Relaxed surfaces of Ba2PrGaS5 (Ima2)

Miller indices refer to the conventional cell with roughly a = 13.6 Å, b = 8.2 Å, c = 8.2 Å. A slab's termination, or an adsorbate's site, needn't be the most stable one. Unless it was free, the lattice is the bulk crystal's, which may come from another functional.

A (211) slab (12 Ba, 6 Ga, 6 Pr and 30 S atoms), relaxed in r2SCAN with the first 22 atoms held:
54
Lattice="8.9698 0 0 -0.1134 11.6435 0 0 0 29.0861" pbc="T T F"
S 2.568 11.535 12.226
Ga 7.049 2.932 12.329
Ga 6.993 8.754 12.329
S 2.452 5.979 12.426
S 4.765 8.883 12.748
Pr 1.879 8.764 13.066
S 8.172 7 13.157
S 8.235 10.407 13.171
Ba 5.184 0.039 14.549
S 3.192 3.134 14.531
Pr 0.657 4.899 14.542
Ba 5.127 5.861 14.549
Ba 0.683 1.097 14.555
S 6.985 3.083 14.593
S 2.168 10.436 15.647
S 2.23 7.029 15.74
Ba 8.381 8.78 15.958
S 5.423 8.978 16.483
S 7.816 5.764 16.655
Ga 3.271 2.983 16.757
Ga 3.214 8.805 16.757
S 7.699 0.208 16.855
S 8.672 3.608 8.109
S 6.142 0.038 8.186
Ga 1.762 2.86 8.259
S 3.519 4.211 8.43
S 2.412 0.868 8.802
Pr 6.066 2.586 8.778
Ba 4.268 6.785 10.136
S 6.835 8.636 10.058
S 1.979 8.787 10.084
Ba 8.743 11.197 10.076
Pr 4.244 10.651 10.204
Ba 0.004 6.036 10.327
S 6.055 4.548 11.092
S 6.074 1.144 11.331
Ba 3.242 2.862 11.527
S 0.285 3.171 12.037
S 1.025 3.19 17.111
S 4.517 1.26 17.524
Pr 7.084 2.962 17.524
S 4.47 4.613 17.716
Ba 1.166 6.082 18.795
Ba 5.882 6.963 18.907
Pr 5.92 10.759 18.883
S 3.143 8.607 18.99
Ba 1.421 11.265 19.064
S 8.142 8.939 19.165
S 7.833 1.23 20.124
S 7.307 4.59 20.1
Ba 4.659 2.664 20.626
Ga 8.842 3.1 20.626
S 4.095 11.485 20.794
S 1.835 3.806 21.076

A (010) slab (12 Ba, 6 Ga, 6 Pr and 30 S atoms), relaxed in r2SCAN:
54
Lattice="8.1716 0 0 0 13.6472 0 0 0 26.8587" pbc="T T F"
S 5.135 1.454 7.897
S 5.135 5.369 7.897
Ba 5.323 10.235 8.008
S 2.668 8.383 8.255
S 2.668 12.088 8.255
Pr 2.916 3.412 8.39
S 0.295 3.412 8.932
Ga 4.014 6.836 9.142
Ga 4.014 13.635 9.142
S 8.015 10.235 9.422
Ba 0.021 6.861 9.492
Ba 0.021 13.61 9.492
S 2.91 1.454 10.518
Ba 5.645 3.412 10.461
S 2.91 5.37 10.518
S 5.242 8.268 10.507
S 5.242 12.203 10.507
Pr 2.66 10.235 10.58
Pr 6.731 10.235 12.01
S 1.14 8.267 12.095
S 1.14 12.204 12.095
Ba 1.371 3.412 12.187
S 6.927 1.474 12.327
S 6.927 5.35 12.327
S 4.101 10.235 13.18
Ga 0.016 0 13.429
Ba 4.123 0 13.429
Ga 0.016 6.824 13.429
Ba 4.123 6.824 13.429
S 4.101 3.412 13.679
S 6.927 8.297 14.532
S 6.927 12.174 14.532
Ba 1.371 10.235 14.672
S 1.14 1.443 14.764
Pr 6.731 3.412 14.849
S 1.14 5.38 14.764
Pr 2.66 3.412 16.279
S 2.91 8.278 16.341
S 2.91 12.193 16.341
S 5.242 1.444 16.351
S 5.242 5.38 16.351
Ba 5.645 10.235 16.398
Ba 0.021 0.038 17.366
S 8.015 3.412 17.437
Ba 0.021 6.786 17.366
Ga 4.014 0.012 17.717
Ga 4.014 6.812 17.717
S 0.295 10.235 17.927
Pr 2.916 10.235 18.469
S 2.668 1.559 18.604
S 2.668 5.264 18.604
Ba 5.323 3.412 18.851
S 5.135 8.278 18.962
S 5.135 12.193 18.962

A (211) slab (12 Ba, 6 Ga, 6 Pr and 30 S atoms), relaxed in r2SCAN with the first 21 atoms held:
54
Lattice="8.9698 0 0 -0.1134 11.6435 0 0 0 28.8676" pbc="T T F"
S 6.004 4.563 12.018
S 6.066 1.157 12.11
Ba 3.247 2.907 12.329
S 0.289 3.105 12.853
S 2.568 11.535 13.025
Ga 7.049 2.932 13.128
Ga 6.993 8.754 13.128
S 2.452 5.979 13.225
S 4.765 8.883 13.547
Pr 1.879 8.764 13.865
S 8.172 7 13.956
S 8.235 10.407 13.97
Ba 5.184 0.039 15.348
S 3.192 3.134 15.33
Pr 0.657 4.899 15.341
Ba 5.127 5.861 15.348
Ba 0.683 1.097 15.354
S 6.985 3.083 15.392
S 2.168 10.436 16.446
S 2.23 7.029 16.539
Ba 8.381 8.78 16.757
Ba 6.737 8.571 7.832
S 3.818 8.921 8.438
Ga 1.537 8.609 8.603
S 8.831 2.003 8.737
S 6.542 5.491 8.712
S 6.271 11.552 8.872
Ga 1.756 2.961 9.059
S 2.255 5.024 9.361
S 3.474 1.589 9.454
Pr 6.194 2.788 9.468
Ba 4.299 6.765 10.728
Pr 4.309 10.668 10.713
S 6.877 8.783 10.891
Ba 8.734 11.426 10.93
Ba 8.761 6.003 10.959
S 1.747 8.835 11.052
S 5.427 8.832 17.223
S 7.668 0.192 17.587
Ga 3.278 2.974 17.559
S 7.836 5.789 17.568
Ga 3.203 8.804 17.628
S 1.038 3.018 18.001
Pr 6.982 3 18.34
S 4.34 1.187 18.498
S 4.388 4.678 18.54
Ba 1.226 0.007 19.426
Ba 1.387 5.802 19.367
Pr 5.825 10.662 19.358
Ba 6.07 6.763 19.839
S 3.291 8.944 19.903
S 8.005 9.161 20.093
S 7.821 4.082 20.848
S 7.802 1.975 20.856

A (110) slab (8 Ba, 4 Ga, 4 Pr and 20 S atoms), relaxed in r2SCAN with the first 13 atoms held:
36
Lattice="8.1716 0 0 -4.0858 7.9852 0 0 0 29.4402" pbc="T T F"
Pr -1.358 7.31 12.148
S 5.242 1.006 13.213
S -1.272 4.419 13.231
S 4.087 6.689 13.169
Ba 1.322 5.91 14.452
S 2.814 3.351 14.988
Ba 0.016 1.522 15.101
Ga 4.091 1.522 15.101
S -1.272 7.679 15.213
Ba 5.408 5.121 15.75
S 5.242 2.039 16.989
S 0.001 4.341 17.033
S 2.814 6.611 16.97
S 2.68 4.046 7.69
S 2.694 7.784 7.971
Ga 3.619 5.86 8.352
Ba 0.082 5.848 8.453
Ba 1.395 1.454 8.691
S -1.214 2.976 9.709
S -2.881 6.29 9.746
S 4.009 0.583 9.951
Pr 6.786 0.148 11.021
S 1.293 5.512 11.194
Ga -0.064 3.656 11.503
Ba 4.107 3.673 11.727
S 1.125 1.734 11.871
S 1.345 1.181 18.134
Pr 2.629 3.8 18.337
Ba 0.126 7.351 18.649
Ga 4.08 7.413 18.707
S 5.254 5.504 19.072
Pr -1.416 3.046 19.187
S 4.108 2.256 20.256
S 6.968 0.317 20.371
S 0.786 4.239 20.476
Ba 1.543 1.522 21.374

A (011) slab (8 Ba, 4 Ga, 4 Pr and 20 S atoms), relaxed in r2SCAN with the first 14 atoms held:
36
Lattice="8.9698 0 0 -1.412 8.858 0 0 0 26.527" pbc="T T F"
Ga 1.859 2.178 10.945
Pr 0.523 5.87 10.943
Ga 5.637 6.607 10.945
Ba 7.025 2.978 10.961
S 0.875 3.216 12.709
S 6.817 5.799 12.709
Ba 3.05 8.831 12.806
S 1.096 6.541 13.721
Ba 3.772 4.421 13.863
Ba 7.551 8.85 13.863
S 6.46 2.315 13.984
Pr -0.698 4.438 14.825
S 3.158 1.384 15.123
S 4.648 7.765 15.123
S 5.852 1.602 7.762
S 1.368 6.86 8.172
Ba 3.75 4.321 8.348
Ba 7.455 8.812 8.348
S 0.846 3.131 9.178
S 6.737 5.758 9.178
Pr 3.006 8.78 9.259
S 4.072 2.469 10.86
S 3.407 6.158 10.907
S 0.354 8.763 10.907
S 5.576 8.839 10.86
S 1.773 4.526 16.612
S -1.001 6.892 16.612
Pr 5.737 1.468 16.671
S 8.652 1.972 16.743
S 5.776 4.426 16.743
Ga 2.038 2.286 16.93
Ga 5.715 6.801 16.93
Ba 1.965 7.56 16.859
S 3.368 1.478 18.501
Ba -0.686 4.453 18.511
S 4.709 7.987 18.501

A (121) slab (12 Ba, 6 Ga, 6 Pr and 30 S atoms), relaxed in r2SCAN with the first 23 atoms held:
54
Lattice="8.9698 0 0 -2.3102 14.4454 0 0 0 27.793" pbc="T T F"
S 8.038 1.119 11.713
S -0.439 6.963 12.223
S 3.354 7.04 12.201
S 0.542 10.648 12.186
S 0.143 14.226 12.517
S 2.096 3.483 12.754
S 6.257 9.307 13.199
S 3.445 12.915 13.184
Ba 5.141 1.756 13.255
Ga -0.503 8.987 13.25
Ba 3.3 9.712 13.587
S 7.817 3.754 13.979
Pr 0.641 1.385 14.142
Ba 5.863 6.219 14.064
Pr 0.832 12.366 14.736
S 6.915 12.706 14.752
Ba 1.362 5.81 15.039
Ga 4.688 13.04 15.035
S 0.48 9.226 15.282
S 3.283 0.624 15.793
S 7.077 0.702 15.77
S 4.265 4.309 15.755
S 3.865 7.887 16.087
Ba 5.534 4.114 8.326
S 8.198 2.741 8.703
S 7.433 6.54 8.896
S 5.455 13.286 8.982
S 2.248 4.774 9.443
Ga 7.18 0.896 9.548
S 4.887 1.202 9.554
Ba 1.379 7.825 9.883
Ba 1.866 1.504 10.047
S 4.021 9.711 10.055
Ba 2.68 12.526 10.263
Pr 5.812 7.717 10.753
Pr -0.555 4.176 11.301
S 5.539 4.639 11.291
Ga 3.259 4.909 11.433
Ba 6.628 12.32 11.729
S 3.651 11.438 16.273
S 7.39 6.559 16.533
Ba 6.594 9.773 16.62
S 0.983 2.862 16.692
Ga 3.23 2.638 16.951
Ba 7.024 3.478 17.288
S 0.153 11.834 17.432
Ba -1.422 14.268 17.646
Pr 1.713 9.429 17.692
Pr 4.338 5.861 18.141
S 1.579 6.591 18.375
Ga -0.772 6.886 18.702
S 4.186 3.055 18.887
S -0.699 9.073 19.12
S 6.706 5.561 19.727
